Relaxed structures: P21/c Ag2SiS3(001) on P4mm BaTiO3(100)

2 cells of Ag2SiS3(001) on 5 of BaTiO3(100), with [1-10] along [02-1]; the film is strained by −3.4% and −4.6% in the plane and +5.6% along its normal. The learned potential PET-MAD placed the film on the substrate, for up to three pairs of terminations. DFT then relaxed up to 6 Å on each side of the interface, with the rest of the substrate held and the rest of the film rigid, and the same atoms of each slab alone.

The interface (32 Ag, 25 Ba, 75 O, 48 S, 16 Si and 25 Ti atoms), relaxed in r2SCAN+rVV10:
221
Lattice="-7.9523 4.0379 0 -3.9762 -8.0758 0 0 0 57.6" pbc="T T F"
O -3.88 -6.147 7.282
O -9.894 -4.188 7.304
O -5.917 -4.189 7.304
O -7.856 -2.109 7.282
O -3.88 -2.109 7.282
O -9.893 -0.151 7.304
O -5.917 -0.151 7.304
O -1.941 -0.151 7.304
O -7.856 1.929 7.282
O -3.88 1.929 7.282
Ti -6.04 -5.98 7.414
Ti -10.016 -1.942 7.414
Ti -6.04 -1.942 7.414
Ti -2.064 -1.942 7.414
Ti -6.04 2.096 7.414
Ba -7.971 -4.029 9.215
Ba -3.995 -4.029 9.215
Ba -7.971 0.009 9.215
Ba -3.995 0.009 9.215
Ba -0.019 0.009 9.215
O -5.942 -6.109 9.294
O -9.918 -2.072 9.294
O -5.942 -2.072 9.294
O -1.966 -2.072 9.294
O -5.942 1.966 9.294
O -3.928 -6.114 11.282
Ti -6.033 -5.975 11.299
O -9.921 -4.141 11.284
O -5.945 -4.141 11.284
O -7.904 -2.076 11.282
O -3.928 -2.076 11.282
Ti -10.009 -1.937 11.299
Ti -6.033 -1.937 11.299
Ti -2.057 -1.937 11.299
O -9.921 -0.103 11.284
O -5.945 -0.103 11.284
O -1.969 -0.103 11.284
O -7.904 1.962 11.282
O -3.928 1.962 11.282
Ti -6.033 2.101 11.299
Ba -3.976 -8.063 13.268
O -5.964 -6.101 13.268
Ba -7.952 -4.025 13.268
Ba -3.976 -4.025 13.268
O -9.94 -2.064 13.268
O -5.964 -2.063 13.268
O -1.988 -2.063 13.268
Ba -7.952 0.013 13.268
Ba -3.976 0.013 13.268
O -5.964 1.974 13.268
O -3.976 -6.101 15.256
Ti -5.964 -5.989 15.256
O -9.94 -4.123 15.256
O -5.964 -4.123 15.256
O -7.952 -2.064 15.256
O -3.976 -2.063 15.256
Ti -9.94 -1.951 15.256
Ti -5.964 -1.951 15.256
Ti -1.988 -1.951 15.256
O -9.94 -0.085 15.256
O -5.964 -0.085 15.256
O -1.988 -0.085 15.256
O -7.952 1.974 15.256
O -3.976 1.974 15.256
Ti -5.964 2.087 15.256
Ba -3.976 -8.063 17.244
O -5.964 -6.101 17.244
Ba -7.952 -4.025 17.244
Ba -3.976 -4.025 17.244
O -9.94 -2.064 17.244
O -5.964 -2.063 17.244
O -1.988 -2.063 17.244
Ba -7.952 0.013 17.244
Ba -3.976 0.013 17.244
O -5.964 1.974 17.244
O -3.976 -6.101 19.232
Ti -5.964 -5.989 19.232
O -9.94 -4.123 19.232
O -5.964 -4.123 19.232
O -7.952 -2.064 19.232
O -3.976 -2.063 19.232
Ti -9.94 -1.951 19.232
Ti -5.964 -1.951 19.232
Ti -1.988 -1.951 19.232
O -9.94 -0.085 19.232
O -5.964 -0.085 19.232
O -1.988 -0.085 19.232
O -7.952 1.974 19.232
O -3.976 1.974 19.232
Ti -5.964 2.087 19.232
Ba -3.996 -8.064 21.204
O -5.972 -6.11 21.187
Ba -7.932 -4.024 21.204
Ba -3.986 -4.02 21.199
O -9.944 -2.07 21.236
O -5.975 -2.061 21.187
O -1.98 -2.076 21.193
Ba -7.957 0.007 21.2
Ba -3.963 -0.003 21.203
O -5.967 1.986 21.257
O -3.968 -6.104 23.224
O -5.967 -4.112 23.215
O -7.98 -2.059 23.219
O -3.985 -2.065 23.211
Ti -9.944 -1.952 23.211
Ti -5.954 -1.96 23.249
O -9.957 -0.084 23.24
O -5.959 -0.054 23.238
O -1.996 -0.079 23.215
O -7.946 1.967 23.25
Ti -5.954 2.064 23.188
Ti -5.948 -6.006 23.259
O -9.948 -4.132 23.273
Ti -1.994 -1.964 23.265
O -4.003 1.976 23.253
O -5.944 -6.121 25.096
Ba -7.934 -4.041 25.13
O -5.984 -2.086 25.088
O -2.022 -2.064 25.125
Ba -7.941 0 25.109
Ba -0.021 0.001 25.138
Ba -4.026 -3.983 25.175
O -9.944 -2.063 25.202
Ba -3.954 0.003 25.178
O -5.969 1.954 25.279
Ag -9.943 -1.715 27.372
Ag -6.016 1.741 27.384
S -7.385 -5.649 28.102
S -5.069 -1.721 28.145
S -9.217 0.506 28.165
S -10.882 -3.865 28.283
Ag -2.686 -1.575 28.712
Ag -8.429 -3.586 28.974
S -4.341 -5.021 29.506
S -6.278 1.079 29.767
Si -6.344 -5.818 29.874
Si -3.803 -7.067 29.987
Si -5.693 -1.039 29.982
Si -8.29 0.26 30.023
S -1.802 0.188 30.257
S -7.699 -1.776 30.448
Ag -3.587 -3.409 31.194
Ag -9.473 -5.27 31.392
S -7.018 -5.079 31.732
S -10.701 -3.151 31.797
S -4.62 -1.208 31.782
S -9.127 1.039 31.769
Ag -6.004 -3.085 32.983
Ag -7.992 2.972 32.983
Ag -9.926 -1.042 33.06
Ag -3.962 0.977 33.06
S -4.169 -4.363 34.276
S -7.921 -1.975 34.296
S -1.957 0.044 34.296
S -6.157 1.694 34.276
Ag -3.846 -6.769 34.753
Ag -5.834 -0.713 34.753
S -7.332 -5.027 35.733
S -9.32 1.03 35.733
Si -3.436 -3.553 36.063
Si -8.123 -3.041 36.082
Si -2.159 -1.022 36.082
Si -5.424 2.504 36.063
S -10.191 -3.586 36.416
S -4.227 -1.567 36.416
Ag -5.724 -5.883 37.395
Ag -7.712 0.174 37.395
S -3.637 -4.619 37.849
S -5.625 1.438 37.849
S -7.389 -2.233 37.869
S -1.425 -0.214 37.869
Ag -9.586 -1.513 39.082
Ag -3.622 0.506 39.082
Ag -5.556 -3.512 39.161
Ag -7.544 2.545 39.161
S -6.89 -5.426 40.354
S -10.461 -3.571 40.379
S -4.496 -1.552 40.379
S -8.878 0.631 40.354
Ag -8.034 -3.285 40.848
Ag -2.07 -1.266 40.848
S -3.844 -4.816 41.816
S -5.832 1.24 41.816
Si -5.825 -5.616 42.146
Si -7.813 0.441 42.146
Si -11.254 -2.849 42.172
Si -5.29 -0.83 42.172
S -7.272 -1.629 42.504
S -1.308 0.39 42.504
Ag -9.045 -5.172 43.463
Ag -3.08 -3.153 43.463
S -6.62 -4.894 43.939
S -8.608 1.163 43.939
S -10.191 -3.038 43.965
S -4.227 -1.019 43.965
Ag -5.562 -2.935 45.154
Ag -9.484 -0.892 45.231
Ag -3.52 1.127 45.231
Ag -7.55 3.122 45.154
S -3.705 -4.201 46.452
S -7.483 -1.808 46.519
S -1.519 0.211 46.519
S -5.693 1.856 46.452
Ag -3.386 -6.616 46.83
Ag -5.374 -0.559 46.83
S -6.859 -4.835 47.907
S -8.847 1.221 47.907
Si -8.905 -5.43 48.24
Si -2.941 -3.411 48.24
Si -7.696 -2.877 48.318
Si -1.732 -0.858 48.318
S -9.768 -3.449 48.513
S -3.804 -1.43 48.513
Ag -5.054 -5.873 49.342
Ag -7.042 0.184 49.342
S -3.09 -4.471 50.041
S -5.078 1.586 50.041
S -7.224 -2.118 50.213
S -1.26 -0.1 50.213
Ag -5.107 -3.178 50.389
Ag -7.095 2.879 50.389

The strained slab of P21/c Ag2SiS3(001) alone (32 Ag, 48 S and 16 Si atoms), relaxed in r2SCAN+rVV10:
96
Lattice="-7.9523 4.0379 0 -3.9762 -8.0758 0 0 0 35.84" pbc="T T F"
Ag -10.182 -1.577 6.61
Ag -4.225 0.443 6.611
S -7.161 -5.498 6.824
S -9.144 0.559 6.826
S -11.001 -3.842 7.009
S -5.043 -1.822 7.011
Ag -8.587 -3.687 7.708
Ag -2.628 -1.673 7.702
S -4.311 -5.007 8.502
S -6.298 1.052 8.512
Si -6.317 -5.797 8.719
Si -8.305 0.262 8.724
Si -3.796 -7.105 8.808
Si -5.784 -1.047 8.813
S -7.782 -1.807 9.16
S -1.817 0.21 9.151
Ag -3.574 -3.363 10.159
Ag -5.559 2.701 10.164
S -7.104 -5.061 10.525
S -9.098 0.999 10.526
S -10.677 -3.222 10.607
S -4.708 -1.206 10.608
Ag -6.033 -3.118 11.79
Ag -8.021 2.939 11.79
Ag -9.955 -1.075 11.866
Ag -3.991 0.944 11.866
S -4.199 -4.396 13.083
S -7.95 -2.009 13.103
S -1.986 0.01 13.103
S -6.187 1.661 13.083
Ag -3.876 -6.803 13.559
Ag -5.864 -0.746 13.559
S -7.361 -5.06 14.539
S -9.349 0.997 14.539
Si -3.465 -3.587 14.869
Si -8.153 -3.074 14.888
Si -2.188 -1.055 14.888
Si -5.453 2.47 14.869
S -10.221 -3.62 15.222
S -4.256 -1.601 15.222
Ag -5.753 -5.916 16.202
Ag -7.741 0.141 16.202
S -3.666 -4.652 16.655
S -7.419 -2.267 16.675
S -1.455 -0.247 16.675
S -5.654 1.404 16.655
Ag -9.616 -1.547 17.888
Ag -3.652 0.472 17.888
Ag -5.585 -3.545 17.967
Ag -7.573 2.512 17.967
S -6.92 -5.46 19.16
S -10.49 -3.605 19.185
S -4.526 -1.586 19.185
S -8.908 0.597 19.16
Ag -8.063 -3.319 19.654
Ag -2.099 -1.3 19.654
S -3.873 -4.85 20.622
S -5.861 1.207 20.622
Si -5.854 -5.65 20.952
Si -11.283 -2.883 20.978
Si -5.319 -0.864 20.978
Si -7.843 0.407 20.952
S -7.302 -1.663 21.31
S -1.337 0.356 21.31
Ag -9.074 -5.206 22.269
Ag -3.11 -3.187 22.269
S -6.649 -4.927 22.745
S -8.637 1.129 22.745
S -10.22 -3.072 22.772
S -4.256 -1.053 22.772
Ag -5.592 -2.968 23.96
Ag -9.514 -0.926 24.037
Ag -3.549 1.093 24.037
Ag -7.58 3.088 23.96
S -3.735 -4.235 25.259
S -7.512 -1.842 25.326
S -1.548 0.177 25.326
S -5.723 1.822 25.259
Ag -3.415 -6.649 25.636
Ag -5.403 -0.593 25.636
S -6.889 -4.869 26.714
S -8.877 1.188 26.714
Si -8.935 -5.464 27.046
Si -2.97 -3.445 27.046
Si -7.725 -2.91 27.124
Si -1.761 -0.891 27.124
S -9.798 -3.482 27.32
S -3.833 -1.463 27.32
Ag -5.083 -5.907 28.148
Ag -7.071 0.15 28.148
S -3.119 -4.504 28.847
S -5.107 1.552 28.847
S -7.253 -2.152 29.019
S -1.289 -0.133 29.019
Ag -5.136 -3.212 29.195
Ag -7.124 2.845 29.195

The interface (32 Ag, 25 Ba, 75 O, 48 S, 16 Si and 25 Ti atoms), relaxed in r2SCAN+rVV10:
221
Lattice="-7.9523 4.0379 0 -3.9762 -8.0758 0 0 0 56" pbc="T T F"
Ba -3.967 -8.055 6.848
O -5.971 -6.108 6.803
Ba -7.943 -4.018 6.848
Ba -3.967 -4.018 6.848
O -9.947 -2.07 6.803
O -5.971 -2.07 6.803
O -1.995 -2.07 6.803
Ba -7.943 0.02 6.848
Ba -3.966 0.02 6.848
O -5.971 1.968 6.803
O -3.985 -6.096 8.713
Ti -5.949 -6.001 8.696
O -9.943 -4.107 8.706
O -5.966 -4.107 8.706
O -7.961 -2.058 8.713
O -3.985 -2.058 8.713
Ti -9.925 -1.964 8.696
Ti -5.949 -1.964 8.696
Ti -1.972 -1.964 8.696
O -9.943 -0.069 8.706
O -5.966 -0.069 8.706
O -1.99 -0.069 8.706
O -7.961 1.98 8.713
O -3.985 1.98 8.713
Ti -5.949 2.074 8.696
O -5.966 -6.103 10.743
O -9.943 -2.065 10.743
O -5.966 -2.065 10.743
O -1.99 -2.065 10.743
O -5.966 1.973 10.743
Ba -3.973 -8.062 10.753
Ba -7.949 -4.024 10.753
Ba -3.973 -4.024 10.753
Ba -7.949 0.014 10.753
Ba -3.973 0.014 10.753
O -3.976 -6.101 12.713
Ti -5.964 -5.989 12.713
O -9.94 -4.123 12.713
O -5.964 -4.123 12.713
O -7.952 -2.064 12.713
O -3.976 -2.063 12.713
Ti -9.94 -1.951 12.713
Ti -5.964 -1.951 12.713
Ti -1.988 -1.951 12.713
O -9.94 -0.085 12.713
O -5.964 -0.085 12.713
O -1.988 -0.085 12.713
O -7.952 1.974 12.713
O -3.976 1.974 12.713
Ti -5.964 2.087 12.713
Ba -3.976 -8.063 14.701
O -5.964 -6.101 14.701
Ba -7.952 -4.025 14.701
Ba -3.976 -4.025 14.701
O -9.94 -2.064 14.701
O -5.964 -2.063 14.701
O -1.988 -2.063 14.701
Ba -7.952 0.013 14.701
Ba -3.976 0.013 14.701
O -5.964 1.974 14.701
O -3.976 -6.101 16.689
Ti -5.964 -5.989 16.689
O -9.94 -4.123 16.689
O -5.964 -4.123 16.689
O -7.952 -2.064 16.689
O -3.976 -2.063 16.689
Ti -9.94 -1.951 16.689
Ti -5.964 -1.951 16.689
Ti -1.988 -1.951 16.689
O -9.94 -0.085 16.689
O -5.964 -0.085 16.689
O -1.988 -0.085 16.689
O -7.952 1.974 16.689
O -3.976 1.974 16.689
Ti -5.964 2.087 16.689
Ba -3.976 -8.063 18.678
O -5.964 -6.101 18.678
Ba -7.952 -4.025 18.678
Ba -3.976 -4.025 18.678
O -9.94 -2.064 18.678
O -5.964 -2.063 18.678
O -1.988 -2.063 18.678
Ba -7.952 0.013 18.678
Ba -3.976 0.013 18.678
O -5.964 1.974 18.678
Ti -9.892 -1.932 20.643
Ti -5.907 -1.948 20.649
Ti -1.931 -1.935 20.641
O -4.005 -6.108 20.664
Ti -5.922 -5.984 20.662
O -9.957 -4.128 20.664
O -5.98 -4.136 20.663
O -7.99 -2.07 20.666
O -4.013 -2.076 20.664
O -9.952 -0.097 20.661
O -5.979 -0.108 20.668
O -2.005 -0.097 20.653
O -7.984 1.969 20.651
O -4.011 1.969 20.666
Ti -5.922 2.108 20.67
O -5.957 -6.136 22.649
O -1.96 -2.07 22.622
Ba -3.983 -8.031 22.705
Ba -7.953 -4.029 22.669
Ba -3.991 -4.046 22.705
O -9.935 -2.053 22.678
O -5.957 -2.09 22.674
Ba -7.921 0.005 22.704
Ba -4.017 0.009 22.701
O -5.989 1.981 22.652
Ti -2.037 -1.929 24.49
Ti -6.107 -6.036 24.592
O -5.972 -4.232 24.608
O -9.916 -4.084 24.61
O -3.872 -2.1 24.56
Ti -6 -2.021 24.592
Ti -10.008 -1.887 24.569
O -9.876 -0.082 24.567
O -1.972 -0.122 24.551
O -7.9 1.964 24.612
O -3.992 1.985 24.55
Ti -6.058 2.208 24.608
O -3.885 -6.076 24.731
O -7.85 -2.174 24.676
O -5.929 -0.199 24.71
Ag -8.095 -3.875 26.377
Ag -7.448 0.215 26.549
Ag -4.358 -0.259 26.804
Ag -3.932 -4.896 26.894
S -6.71 -6.448 27.119
S -5.013 -2.678 27.1
S -5.971 2.138 27.246
S -9.34 -1.089 27.295
S -1.52 -1.642 27.934
Si -7.431 2.907 28.547
S -3.746 -7.07 28.608
Si -1.837 0.444 28.565
S -7.879 -3.755 28.926
Si -5.934 -2.787 29.003
Si -8.521 -1.688 29.156
S -6.569 -0.804 29.441
Ag -2.512 -3.204 29.584
Ag -4.625 2.059 30.285
S -2.87 0.375 30.405
S -4.81 -3.7 30.489
S -7.053 2.426 30.57
S -9.665 -1.31 30.838
Ag -6.027 -5.633 31.796
Ag -8.015 0.424 31.796
Ag -10.057 -3.638 31.873
Ag -4.093 -1.619 31.873
S -4.109 -6.742 33.109
S -7.861 -4.354 33.089
S -1.897 -2.335 33.089
S -6.097 -0.685 33.109
Ag -8.184 -1.948 33.566
Ag -2.22 0.071 33.566
S -4.699 -3.69 34.546
S -6.687 2.366 34.546
Si -3.907 -5.676 34.895
Si -8.595 -5.164 34.876
Si -2.631 -3.145 34.876
Si -5.895 0.381 34.895
S -9.791 -1.093 35.229
S -3.827 0.926 35.229
Ag -6.307 -2.835 36.208
Ag -8.295 3.222 36.208
S -4.641 -6.484 36.682
S -8.393 -4.098 36.662
S -2.429 -2.079 36.662
S -6.629 -0.427 36.682
Ag -10.396 -3.166 37.895
Ag -4.432 -1.147 37.895
Ag -6.475 -5.205 37.974
Ag -8.463 0.852 37.974
S -5.14 -3.291 39.167
S -9.522 -1.108 39.192
S -3.558 0.911 39.192
S -7.128 2.766 39.167
Ag -3.997 -5.432 39.661
Ag -5.985 0.625 39.661
S -8.187 -3.901 40.629
S -2.222 -1.882 40.629
Si -6.205 -3.101 40.959
Si -8.729 -1.83 40.985
Si -2.764 0.189 40.985
Si -8.193 2.956 40.959
S -4.758 -7.088 41.317
S -6.746 -1.031 41.317
Ag -2.986 -3.545 42.276
Ag -4.974 2.512 42.276
S -5.411 -3.823 42.752
S -9.792 -1.641 42.778
S -3.828 0.378 42.778
S -7.399 2.234 42.752
Ag -6.468 -5.782 43.967
Ag -10.498 -3.787 44.044
Ag -4.534 -1.768 44.044
Ag -8.456 0.275 43.967
S -4.566 -6.896 45.265
S -8.304 -4.531 45.341
S -2.34 -2.512 45.341
S -6.555 -0.839 45.265
Ag -8.643 -2.112 45.64
Ag -2.679 -0.093 45.64
S -5.149 -3.849 46.727
S -7.137 2.208 46.727
Si -4.393 -5.844 47.069
Si -9.049 -5.36 47.126
Si -3.084 -3.341 47.126
Si -6.381 0.213 47.069
S -10.242 -1.301 47.327
S -4.278 0.718 47.327
Ag -7.026 -2.938 48.156
Ag -1.061 -0.919 48.156
S -5.114 -6.598 48.887
S -7.102 -0.542 48.887
S -8.724 -4.513 49.014
S -2.76 -2.494 49.014
Ag -10.816 -3.405 49.199
Ag -4.852 -1.386 49.199

The strained slab of P21/c Ag2SiS3(001) alone (32 Ag, 48 S and 16 Si atoms), relaxed in r2SCAN+rVV10:
96
Lattice="-7.9523 4.0379 0 -3.9762 -8.0758 0 0 0 35.84" pbc="T T F"
Ag -5.878 -5.129 6.621
Ag -7.866 0.928 6.621
S -8.904 -1.205 6.835
S -2.94 0.814 6.835
S -4.558 -3.104 6.981
S -6.546 2.952 6.981
Ag -3.253 -5.129 7.711
Ag -5.241 0.928 7.711
S -7.595 -3.794 8.502
S -1.631 -1.775 8.502
Si -8.159 -1.712 8.729
Si -2.195 0.307 8.729
Si -5.604 -2.953 8.791
Si -7.592 3.104 8.791
S -4.204 -6.952 9.148
S -6.192 -0.895 9.148
Ag -8.378 -5.415 10.161
Ag -2.414 -3.396 10.161
S -9.241 -1.524 10.527
S -3.277 0.495 10.527
S -4.846 -3.695 10.598
S -6.834 2.362 10.598
Ag -5.936 -5.646 11.791
Ag -7.924 0.41 11.791
Ag -9.966 -3.651 11.868
Ag -4.002 -1.633 11.868
S -4.019 -6.756 13.104
S -7.77 -4.368 13.084
S -1.806 -2.349 13.084
S -6.007 -0.699 13.104
Ag -8.093 -1.962 13.561
Ag -2.129 0.057 13.561
S -4.608 -3.704 14.541
S -6.596 2.353 14.541
Si -3.816 -5.69 14.89
Si -8.504 -5.178 14.871
Si -2.54 -3.159 14.871
Si -5.804 0.367 14.89
S -9.701 -1.107 15.224
S -3.737 0.912 15.224
Ag -6.216 -2.849 16.203
Ag -8.204 3.208 16.203
S -4.55 -6.498 16.677
S -8.303 -4.112 16.657
S -2.338 -2.093 16.657
S -6.538 -0.441 16.677
Ag -10.305 -3.18 17.89
Ag -4.341 -1.161 17.89
Ag -6.384 -5.219 17.969
Ag -8.372 0.838 17.969
S -5.049 -3.305 19.162
S -9.431 -1.122 19.187
S -3.467 0.897 19.187
S -7.037 2.752 19.162
Ag -3.906 -5.446 19.656
Ag -5.894 0.611 19.656
S -8.096 -3.914 20.623
S -2.132 -1.896 20.623
Si -6.115 -3.115 20.954
Si -8.638 -1.844 20.98
Si -2.674 0.175 20.98
Si -8.103 2.942 20.954
S -4.667 -7.102 21.312
S -6.655 -1.045 21.312
Ag -8.859 -5.578 22.271
Ag -2.895 -3.559 22.271
S -5.32 -3.837 22.747
S -7.308 2.22 22.747
S -9.701 -1.655 22.773
S -3.737 0.364 22.773
Ag -6.378 -5.796 23.962
Ag -10.408 -3.801 24.039
Ag -4.444 -1.782 24.039
Ag -8.366 0.261 23.962
S -4.476 -6.91 25.26
S -8.213 -4.545 25.336
S -2.249 -2.526 25.336
S -6.464 -0.853 25.26
Ag -8.552 -2.126 25.635
Ag -2.588 -0.107 25.635
S -5.058 -3.863 26.722
S -7.046 2.194 26.722
Si -4.302 -5.858 27.064
Si -8.958 -5.374 27.121
Si -2.994 -3.355 27.121
Si -6.29 0.199 27.064
S -10.152 -1.315 27.322
S -4.187 0.704 27.322
Ag -6.935 -2.952 28.151
Ag -0.971 -0.933 28.151
S -5.024 -6.612 28.882
S -7.012 -0.556 28.882
S -8.633 -4.527 29.009
S -2.669 -2.508 29.009
Ag -10.725 -3.419 29.194
Ag -4.761 -1.4 29.194

The interface (32 Ag, 25 Ba, 75 O, 48 S, 16 Si and 25 Ti atoms), relaxed in r2SCAN+rVV10:
221
Lattice="-7.9523 4.0379 0 -3.9762 -8.0758 0 0 0 57.6" pbc="T T F"
O -3.88 -6.147 7.266
O -9.894 -4.188 7.287
O -5.917 -4.189 7.287
O -7.856 -2.109 7.266
O -3.88 -2.109 7.266
O -9.893 -0.151 7.287
O -5.917 -0.151 7.287
O -1.941 -0.151 7.287
O -7.856 1.929 7.266
O -3.88 1.929 7.266
Ti -6.04 -5.98 7.398
Ti -10.016 -1.942 7.398
Ti -6.04 -1.942 7.398
Ti -2.064 -1.942 7.398
Ti -6.04 2.096 7.398
Ba -7.971 -4.029 9.198
Ba -3.995 -4.029 9.198
Ba -7.971 0.009 9.198
Ba -3.995 0.009 9.198
Ba -0.019 0.009 9.198
O -5.942 -6.109 9.278
O -9.918 -2.072 9.278
O -5.942 -2.072 9.278
O -1.966 -2.072 9.278
O -5.942 1.966 9.278
O -3.928 -6.114 11.265
Ti -6.033 -5.975 11.283
O -9.921 -4.141 11.268
O -5.945 -4.141 11.268
O -7.904 -2.076 11.265
O -3.928 -2.076 11.265
Ti -10.009 -1.937 11.283
Ti -6.033 -1.937 11.283
Ti -2.057 -1.937 11.283
O -9.921 -0.103 11.268
O -5.945 -0.103 11.268
O -1.969 -0.103 11.268
O -7.904 1.962 11.265
O -3.928 1.962 11.265
Ti -6.033 2.101 11.283
Ba -3.976 -8.063 13.251
O -5.964 -6.101 13.251
Ba -7.952 -4.025 13.251
Ba -3.976 -4.025 13.251
O -9.94 -2.064 13.251
O -5.964 -2.063 13.251
O -1.988 -2.063 13.251
Ba -7.952 0.013 13.251
Ba -3.976 0.013 13.251
O -5.964 1.974 13.251
O -3.976 -6.101 15.239
Ti -5.964 -5.989 15.239
O -9.94 -4.123 15.239
O -5.964 -4.123 15.239
O -7.952 -2.064 15.239
O -3.976 -2.063 15.239
Ti -9.94 -1.951 15.239
Ti -5.964 -1.951 15.239
Ti -1.988 -1.951 15.239
O -9.94 -0.085 15.239
O -5.964 -0.085 15.239
O -1.988 -0.085 15.239
O -7.952 1.974 15.239
O -3.976 1.974 15.239
Ti -5.964 2.087 15.239
Ba -3.976 -8.063 17.227
O -5.964 -6.101 17.227
Ba -7.952 -4.025 17.227
Ba -3.976 -4.025 17.227
O -9.94 -2.064 17.227
O -5.964 -2.063 17.227
O -1.988 -2.063 17.227
Ba -7.952 0.013 17.227
Ba -3.976 0.013 17.227
O -5.964 1.974 17.227
O -3.976 -6.101 19.215
Ti -5.964 -5.989 19.215
O -9.94 -4.123 19.215
O -5.964 -4.123 19.215
O -7.952 -2.064 19.215
O -3.976 -2.063 19.215
Ti -9.94 -1.951 19.215
Ti -5.964 -1.951 19.215
Ti -1.988 -1.951 19.215
O -9.94 -0.085 19.215
O -5.964 -0.085 19.215
O -1.988 -0.085 19.215
O -7.952 1.974 19.215
O -3.976 1.974 19.215
Ti -5.964 2.087 19.215
Ba -3.987 -8.057 21.184
O -5.975 -6.101 21.173
Ba -7.936 -4.028 21.183
Ba -3.962 -4.035 21.185
O -9.931 -2.08 21.169
O -5.957 -2.054 21.225
O -1.985 -2.069 21.176
Ba -7.964 0.005 21.187
Ba -3.947 0.002 21.189
O -5.966 1.968 21.237
O -3.977 -6.097 23.187
Ti -5.926 -6.003 23.244
O -9.949 -4.136 23.22
O -5.955 -4.099 23.229
O -7.941 -2.071 23.2
O -3.992 -2.072 23.228
Ti -9.909 -1.967 23.225
Ti -5.931 -1.976 23.199
O -9.935 -0.072 23.201
O -1.979 -0.08 23.199
O -7.938 1.962 23.24
O -4.001 1.979 23.221
Ti -5.946 2.069 23.17
Ti -1.96 -1.972 23.258
O -5.96 -0.078 23.25
Ba -3.973 -8.048 25.15
O -5.944 -6.131 25.086
Ba -3.908 -4.089 25.147
Ba -7.947 -4.038 25.099
O -9.933 -2.07 25.068
O -1.999 -2.073 25.11
Ba -7.95 -0.009 25.134
Ba -3.939 0.013 25.111
O -5.982 -2.065 25.197
O -5.949 1.985 25.247
Ag -5.806 -2.423 27.352
Ag -5.922 2.108 27.352
S -10.297 -3.113 28.143
S -6.737 -4.612 28.185
S -8.518 1.166 28.229
S -4.177 -0.801 28.284
Ag -1.744 -0.819 28.78
Ag -8.066 -2.574 29.027
S -3.574 -4.203 29.442
S -5.53 1.931 29.82
Si -5.579 -4.897 29.891
Si -11.049 -2.262 29.864
Si -4.953 -0.162 30.105
Si -7.552 1.092 30.062
S -5.117 -6.99 30.235
S -6.937 -0.946 30.501
Ag -2.852 -2.619 31.178
Ag -8.681 -4.381 31.423
S -10.013 -2.32 31.718
S -6.228 -4.222 31.778
S -3.832 -0.384 31.85
S -8.402 1.89 31.793
Ag -11.205 -4.266 32.998
Ag -5.241 -2.247 32.998
Ag -7.175 -6.261 33.075
Ag -9.163 -0.204 33.075
S -5.17 -7.194 34.312
S -3.407 -3.525 34.292
S -7.159 -1.137 34.312
S -5.395 2.532 34.292
Ag -3.084 -5.932 34.768
Ag -5.072 0.125 34.768
S -6.569 -4.189 35.748
S -8.557 1.868 35.748
Si -8.637 -4.735 36.078
Si -2.673 -2.716 36.078
Si -7.361 -2.203 36.097
Si -1.396 -0.184 36.097
S -9.429 -2.749 36.431
S -3.464 -0.73 36.431
Ag -4.961 -5.045 37.411
Ag -6.949 1.012 37.411
S -4.639 -7.452 37.884
S -2.874 -3.781 37.864
S -6.627 -1.395 37.884
S -4.862 2.276 37.864
Ag -8.824 -0.676 39.097
Ag -2.86 1.343 39.097
Ag -4.793 -2.674 39.176
Ag -6.781 3.383 39.176
S -6.128 -4.589 40.37
S -9.698 -2.734 40.394
S -3.734 -0.715 40.394
S -8.116 1.468 40.37
Ag -7.271 -2.448 40.863
Ag -1.307 -0.429 40.863
S -3.081 -3.979 41.831
S -5.069 2.078 41.831
Si -5.063 -4.778 42.161
Si -10.491 -2.011 42.187
Si -4.527 0.008 42.187
Si -7.051 1.279 42.161
S -4.522 -6.848 42.519
S -6.51 -0.791 42.519
Ag -8.282 -4.335 43.478
Ag -2.318 -2.316 43.478
S -5.857 -4.056 43.954
S -9.428 -2.2 43.981
S -3.464 -0.181 43.981
S -7.845 2.001 43.954
Ag -6.734 -6.111 45.246
Ag -10.764 -4.116 45.169
Ag -4.8 -2.097 45.169
Ag -8.722 -0.054 45.246
S -4.713 -7.04 46.467
S -8.928 -5.368 46.544
S -2.964 -3.349 46.544
S -6.701 -0.983 46.467
Ag -10.577 -1.73 46.842
Ag -4.613 0.289 46.842
S -6.119 -4.03 47.929
S -8.107 2.027 47.929
Si -8.183 -4.538 48.328
Si -2.219 -2.52 48.328
Si -6.875 -2.035 48.271
Si -0.911 -0.016 48.271
S -8.978 -2.54 48.53
S -3.014 -0.521 48.53
Ag -4.242 -4.942 49.359
Ag -6.23 1.115 49.359
S -4.165 -7.338 50.089
S -6.154 -1.281 50.089
S -8.508 -5.386 50.217
S -2.544 -3.367 50.217
Ag -6.416 -6.493 50.401
Ag -8.404 -0.436 50.401
